Relaxed structures: SrZnOTe

In SrZnOTe, every Sr atom was replaced by Ca or Ba. Each began in the structure of SrZnOTe, and the atoms and the lattice relaxed within its symmetry.

SrZnOTe (P63mc), relaxed in r2SCAN (VASP):
{"group": "P6_3mc", "cell": {"a": 4.189, "c": 12.401}, "sites": [["O", "2a", 0, 0, 0.0459], ["Sr", "2b", "1/3", "2/3", 0.9997], ["Te", "2b", "1/3", "2/3", 0.2877], ["Zn", "2a", 0, 0, 0.1991]]}

SrZnOTe (P63mc), relaxed in MS0 (VASP):
{"group": "P6_3mc", "cell": {"a": 4.18, "c": 12.45}, "sites": [["O", "2a", 0, 0, 0.0465], ["Sr", "2b", "1/3", "2/3", 0.0001], ["Te", "2b", "1/3", "2/3", 0.2866], ["Zn", "2a", 0, 0, 0.1991]]}

SrZnOTe (P63mc), relaxed in SCAN (VASP):
{"group": "P6_3mc", "cell": {"a": 4.175, "c": 12.366}, "sites": [["O", "2a", 0, 0, 0.046], ["Sr", "2b", "1/3", "2/3", 0.9995], ["Te", "2b", "1/3", "2/3", 0.2872], ["Zn", "2a", 0, 0, 0.1996]]}

CaZnOTe (P63mc), relaxed in r2SCAN (VASP):
{"group": "P6_3mc", "cell": {"a": 4.047, "c": 12.136}, "sites": [["Ca", "2b", "1/3", "2/3", 0.0016], ["O", "2a", 0, 0, 0.0403], ["Te", "2b", "1/3", "2/3", 0.2929], ["Zn", "2a", 0, 0, 0.1976]]}

CaZnOTe (P63mc), relaxed in MS0 (VASP):
{"group": "P6_3mc", "cell": {"a": 4.045, "c": 12.195}, "sites": [["Ca", "2b", "1/3", "2/3", 0.0018], ["O", "2a", 0, 0, 0.0413], ["Te", "2b", "1/3", "2/3", 0.2918], ["Zn", "2a", 0, 0, 0.1974]]}

BaZnOTe (P63mc), relaxed in PBEsol (VASP):
{"group": "P6_3mc", "cell": {"a": 4.279, "c": 12.643}, "sites": [["Ba", "2b", "1/3", "2/3", 0.9982], ["O", "2a", 0, 0, 0.0506], ["Te", "2b", "1/3", "2/3", 0.2825], ["Zn", "2a", 0, 0, 0.201]]}

BaZnOTe (P63mc), relaxed in MS0 (VASP):
{"group": "P6_3mc", "cell": {"a": 4.308, "c": 12.896}, "sites": [["Ba", "2b", "1/3", "2/3", 0.9998], ["O", "2a", 0, 0, 0.0525], ["Te", "2b", "1/3", "2/3", 0.2802], ["Zn", "2a", 0, 0, 0.1998]]}

BaZnOTe (P63mc), relaxed in SCAN (VASP):
{"group": "P6_3mc", "cell": {"a": 4.307, "c": 12.797}, "sites": [["Ba", "2b", "1/3", "2/3", 0.9978], ["O", "2a", 0, 0, 0.0526], ["Te", "2b", "1/3", "2/3", 0.2807], ["Zn", "2a", 0, 0, 0.2012]]}

CaZnOTe (P63mc), held on the lattice of SrZnOTe, relaxed in r2SCAN (VASP):
{"group": "P6_3mc", "cell": {"a": 4.189, "c": 12.401}, "sites": [["Ca", "2b", "1/3", "2/3", 0.0067], ["O", "2a", 0, 0, 0.0418], ["Te", "2b", "1/3", "2/3", 0.2867], ["Zn", "2a", 0, 0, 0.197]]}

CaZnOTe (P63mc), held on the lattice of SrZnOTe, relaxed in MS0 (VASP):
{"group": "P6_3mc", "cell": {"a": 4.18, "c": 12.45}, "sites": [["Ca", "2b", "1/3", "2/3", 0.0072], ["O", "2a", 0, 0, 0.0424], ["Te", "2b", "1/3", "2/3", 0.286], ["Zn", "2a", 0, 0, 0.1968]]}
